Relaxed crystal structures

Ti3InN (Pm-3m), no spin, relaxed in r2SCAN:
{"group": "Pm-3m", "cell": {"a": 4.182}, "sites": [["In", "1a", 0, 0, 0], ["Ti", "3c", 0, 0.5, 0.5], ["N", "1b", 0.5, 0.5, 0.5]]}

Ti3CdN (Pm-3m), no spin, relaxed in r2SCAN:
{"group": "Pm-3m", "cell": {"a": 4.166}, "sites": [["Cd", "1a", 0, 0, 0], ["Ti", "3c", 0, 0.5, 0.5], ["N", "1b", 0.5, 0.5, 0.5]]}

Ti3CdN (Pm-3m), relaxed in PBEsol:
{"group": "Pm-3m", "cell": {"a": 4.135}, "sites": [["Cd", "1a", 0, 0, 0], ["Ti", "3c", 0, 0.5, 0.5], ["N", "1b", 0.5, 0.5, 0.5]]}

Ti3PdN (Pm-3m), relaxed in r2SCAN:
{"group": "Pm-3m", "cell": {"a": 4.091}, "sites": [["Pd", "1a", 0, 0, 0], ["Ti", "3c", 0, 0.5, 0.5], ["N", "1b", 0.5, 0.5, 0.5]]}

Ti3HgCd (I4mm), relaxed in PBEsol:
{"group": "I4mm", "cell": {"a": 2.893, "c": 21.159}, "sites": [["Ti", "2a", 0, 0, 0], ["Cd", "2a", 0, 0, 0.6012], ["Ti", "2a", 0, 0, 0.2078], ["Ti", "2a", 0, 0, 0.7978], ["Hg", "2a", 0, 0, 0.4017]]}

MgTi3N (Pm-3m), relaxed in r2SCAN:
{"group": "Pm-3m", "cell": {"a": 4.179}, "sites": [["Mg", "1a", 0, 0, 0], ["Ti", "3c", 0, 0.5, 0.5], ["N", "1b", 0.5, 0.5, 0.5]]}
